Relaxed structures: Im-3m Li(110) on Fd-3m NdMg2(100)

9 cells of Li(110) on 2 of NdMg2(100), with [1-1-1] along [001]; the film is strained by +1.7% and −4.1% in the plane and +0.4% along its normal. The learned potential PET-MAD placed the film on the substrate, for up to three pairs of terminations. DFT then relaxed up to 6 Å on each side of the interface, with the rest of the substrate held and the rest of the film rigid, and the same atoms of each slab alone.

The interface (Li45Mg24Nd12), relaxed in r2SCAN+rVV10:
81
Lattice="6.1185 6.1185 0 -6.1185 6.1185 0 0 0 38.4" pbc="T T F"
Nd -6.112 6.113 7.452
Nd 0.006 6.113 7.452
Mg -1.552 3.055 8.224
Mg 1.542 3.056 8.222
Mg -1.552 9.174 8.224
Mg 1.542 9.175 8.222
Nd -3.06 6.112 9.295
Nd 3.058 6.112 9.295
Mg 0.001 1.525 10.436
Mg 0.003 4.592 10.439
Mg 0.001 7.644 10.436
Mg 0.004 10.71 10.439
Nd -3.063 3.062 11.523
Nd 3.056 3.062 11.523
Mg -4.589 6.119 12.621
Mg -1.53 6.119 12.621
Mg 1.53 6.119 12.621
Mg 4.589 6.119 12.621
Nd 0 3.059 13.703
Nd 0 9.178 13.703
Mg -3.049 4.598 14.814
Mg 3.042 4.589 14.797
Mg -3.074 7.647 14.812
Mg 3.073 7.661 14.796
Nd 0.003 0.024 15.934
Nd -0.004 6.113 15.93
Mg -1.524 9.18 16.917
Mg 1.515 9.194 16.925
Mg -1.543 3.071 17.036
Mg 1.532 3.061 17.03
Nd 3.049 6.131 17.894
Nd -3.069 6.124 17.976
Mg -0.009 7.614 19.062
Mg -0.017 10.77 19.057
Mg -0.035 1.515 19.25
Mg 0.026 4.637 19.221
Li 2.661 9.071 19.802
Li -2.704 9.297 19.754
Li -4.477 5.712 21.335
Li 4.537 6.066 21.345
Li -1.726 6.583 21.326
Li 1.474 6.187 21.364
Li 1.431 2.762 21.49
Li -1.426 3.466 21.486
Li -0.067 9.203 21.512
Li 2.14 8.849 23.354
Li -2.214 9.547 23.415
Li -0.861 1.83 23.753
Li 0.765 4.312 23.79
Li -2.298 4.946 23.855
Li 3.005 6.135 23.934
Li -0.287 7.199 23.856
Li -3.925 7.35 23.855
Li 0.204 11.194 23.858
Li 0.631 1.739 26.17
Li 2.671 3.779 26.17
Li -0.728 4.459 26.17
Li -4.128 5.138 26.17
Li 4.71 5.818 26.17
Li 1.311 6.498 26.17
Li -2.088 7.178 26.17
Li 3.351 8.538 26.17
Li -0.048 9.217 26.17
Li -1.066 2.079 28.59
Li 0.974 4.119 28.59
Li -2.426 4.799 28.59
Li 3.013 6.159 28.59
Li -0.386 6.838 28.59
Li -3.785 7.518 28.59
Li 1.653 8.878 28.59
Li -1.746 9.558 28.59
Li 0.294 11.597 28.59
Li 0.635 1.735 30.953
Li 2.674 3.774 30.953
Li -0.725 4.454 30.953
Li -4.124 5.134 30.953
Li 4.714 5.814 30.953
Li 1.315 6.494 30.953
Li -2.085 7.173 30.953
Li 3.354 8.533 30.953
Li -0.045 9.213 30.953

The strained slab of Im-3m Li(110) alone (Li45), relaxed in r2SCAN+rVV10:
45
Lattice="6.1185 6.1185 0 -6.1185 6.1185 0 0 0 23.04" pbc="T T F"
Li 0.631 1.759 6.74
Li 2.67 3.798 6.74
Li -0.729 4.478 6.74
Li -4.128 5.158 6.74
Li 4.71 5.838 6.74
Li 1.31 6.518 6.74
Li -2.089 7.197 6.74
Li 3.35 8.557 6.74
Li -0.049 9.237 6.74
Li -1.066 2.088 9.102
Li 0.973 4.128 9.102
Li -2.426 4.808 9.102
Li 3.013 6.167 9.102
Li -0.386 6.847 9.102
Li -3.785 7.527 9.102
Li 1.653 8.887 9.102
Li -1.746 9.566 9.102
Li 0.293 11.606 9.102
Li 0.635 1.755 11.516
Li 2.675 3.794 11.516
Li -0.725 4.474 11.516
Li -4.124 5.154 11.516
Li 4.714 5.834 11.516
Li 1.315 6.513 11.516
Li -2.084 7.193 11.516
Li 3.355 8.553 11.516
Li -0.045 9.233 11.516
Li -1.062 2.095 13.936
Li 0.977 4.134 13.936
Li -2.422 4.814 13.936
Li 3.017 6.174 13.936
Li -0.382 6.854 13.936
Li -3.781 7.534 13.936
Li 1.657 8.893 13.936
Li -1.742 9.573 13.936
Li 0.298 11.613 13.936
Li 0.638 1.75 16.3
Li 2.678 3.79 16.3
Li -0.721 4.47 16.3
Li -4.12 5.149 16.3
Li 4.718 5.829 16.3
Li 1.318 6.509 16.3
Li -2.081 7.189 16.3
Li 3.358 8.549 16.3
Li -0.041 9.228 16.3

The interface (Li45Mg24Nd12), relaxed in r2SCAN+rVV10:
81
Lattice="6.1185 6.1185 0 -6.1185 6.1185 0 0 0 38.4" pbc="T T F"
Mg 1.835 3.052 7.214
Mg 1.835 9.171 7.214
Nd -3.032 6.111 8.224
Nd 3.087 6.111 8.224
Mg 0.002 1.533 9.152
Mg 0.003 4.58 9.152
Mg 0.002 7.652 9.152
Mg 0.003 10.699 9.152
Nd 3.023 3.06 10.235
Nd 3.023 9.179 10.235
Mg -4.587 6.118 11.361
Mg -1.525 6.117 11.36
Mg 1.531 6.118 11.361
Mg 4.593 6.117 11.36
Nd -0.003 3.058 12.479
Nd -0.003 9.176 12.479
Mg -3.059 4.589 13.544
Mg 3.059 4.589 13.544
Mg -3.059 7.648 13.544
Mg 3.059 7.648 13.544
Nd -0.022 6.112 14.572
Nd 6.093 6.124 14.56
Mg -1.507 3.057 15.713
Mg 1.509 3.066 15.72
Mg -1.528 9.178 15.689
Mg 1.53 9.173 15.697
Nd -3.063 6.107 16.837
Nd 3.063 6.108 16.882
Mg 0.003 1.492 17.925
Mg 0.012 7.65 17.869
Mg 0.008 10.696 17.886
Mg 0.02 4.583 17.997
Nd -3.004 3.074 18.772
Nd 3.011 3.082 18.764
Li -1.528 6.258 19.867
Mg -4.47 6.009 20.008
Li 4.667 5.974 20.062
Mg 1.62 6.261 20.067
Li 0.099 9.156 20.762
Li 0.335 2.204 21.065
Li -0.334 4.633 21.602
Li 3.35 7.811 21.815
Li 2.952 4.4 21.867
Li -2.624 7.595 21.89
Li -3.177 4.528 21.967
Li -0.206 11.482 22.767
Li 0.541 7.132 23.037
Li -1.099 2.483 23.937
Li -4.441 7.12 23.952
Li 1.246 4.142 24.062
Li -1.7 5.596 24.136
Li 3.277 6.249 24.145
Li -1.71 9.164 24.081
Li 1.88 9.509 24.138
Li 1.425 2.557 26.373
Li -1.295 3.917 26.373
Li 3.464 4.597 26.373
Li -4.014 5.277 26.373
Li 0.745 5.957 26.373
Li 5.504 6.636 26.373
Li -1.975 7.316 26.373
Li 2.784 7.996 26.373
Li 0.065 9.356 26.373
Li -0.954 2.22 28.793
Li 1.085 4.259 28.793
Li -1.634 5.619 28.793
Li 3.124 6.299 28.793
Li -4.354 6.979 28.793
Li 0.405 7.658 28.793
Li -2.314 9.018 28.793
Li 2.445 9.698 28.793
Li -0.275 11.057 28.793
Li 1.42 2.561 31.156
Li -1.299 3.92 31.156
Li 3.46 4.6 31.156
Li -4.019 5.28 31.156
Li 0.74 5.96 31.156
Li 5.499 6.64 31.156
Li -1.979 7.319 31.156
Li 2.78 7.999 31.156
Li 0.061 9.359 31.156

The interface (Li45Mg24Nd12), relaxed in r2SCAN+rVV10:
81
Lattice="6.1185 6.1185 0 -6.1185 6.1185 0 0 0 38.4" pbc="T T F"
Mg -1.541 3.06 7.607
Mg 1.532 3.057 7.608
Mg -1.541 9.178 7.607
Mg 1.532 9.175 7.608
Nd -3.069 6.113 8.646
Nd 3.049 6.113 8.646
Mg -0.006 1.512 9.688
Mg -0.002 4.606 9.689
Mg -0.006 7.631 9.688
Mg -0.002 10.725 9.689
Nd 3.053 3.063 10.66
Nd 3.053 9.181 10.66
Mg -4.587 6.12 11.862
Mg -1.533 6.116 11.867
Mg 1.532 6.121 11.862
Mg 4.586 6.116 11.867
Nd 0 3.059 12.969
Nd 0 9.178 12.969
Mg -3.059 4.589 14.051
Mg 3.059 4.589 14.051
Mg -3.059 7.648 14.051
Mg 3.059 7.648 14.051
Nd 0.009 6.124 15.101
Nd 6.113 6.119 15.078
Mg -1.502 3.067 16.164
Mg 1.507 3.056 16.164
Mg -1.508 9.174 16.163
Mg 1.515 9.176 16.169
Nd -3.044 6.117 17.441
Nd 3.048 6.121 17.488
Mg -0.002 1.497 18.398
Mg 0.025 4.608 18.43
Mg -0.026 10.721 18.381
Mg 0.026 7.662 18.454
Nd -3.032 3.135 19.075
Nd -3.067 9.113 19.071
Li -4.974 5.967 20.669
Li -1.098 6.187 20.717
Li 4.287 6.574 20.789
Li 1.808 5.276 20.994
Li -0.051 2.941 21.111
Li -0.819 9.854 21.192
Li 1.237 8.057 21.294
Li -3.183 7.651 21.75
Li -2.925 4.49 21.8
Li 0.427 1.131 23.502
Li -2.335 2.373 23.457
Li -0.423 4.692 23.515
Li 2.327 3.431 23.561
Li 4.422 5.276 23.559
Li -0.967 7.982 23.571
Li 1.059 10.094 23.609
Li 1.701 6.619 23.724
Li -3.04 6.036 23.978
Li 0.036 2.932 26.012
Li -2.683 4.291 26.012
Li 2.076 4.971 26.012
Li -5.402 5.651 26.012
Li -0.644 6.331 26.012
Li 4.115 7.01 26.012
Li -3.363 7.69 26.012
Li 1.396 8.37 26.012
Li -1.323 9.73 26.012
Li 0.377 1.234 28.432
Li -2.343 2.594 28.432
Li 2.416 3.274 28.432
Li -0.303 4.633 28.432
Li 4.456 5.313 28.432
Li -3.023 5.993 28.432
Li 1.736 6.673 28.432
Li -0.983 8.033 28.432
Li 1.056 10.072 28.432
Li 0.032 2.935 30.795
Li -2.688 4.295 30.795
Li 2.071 4.974 30.795
Li -5.407 5.654 30.795
Li -0.648 6.334 30.795
Li 4.111 7.014 30.795
Li -3.367 7.694 30.795
Li 1.392 8.373 30.795
Li -1.328 9.733 30.795
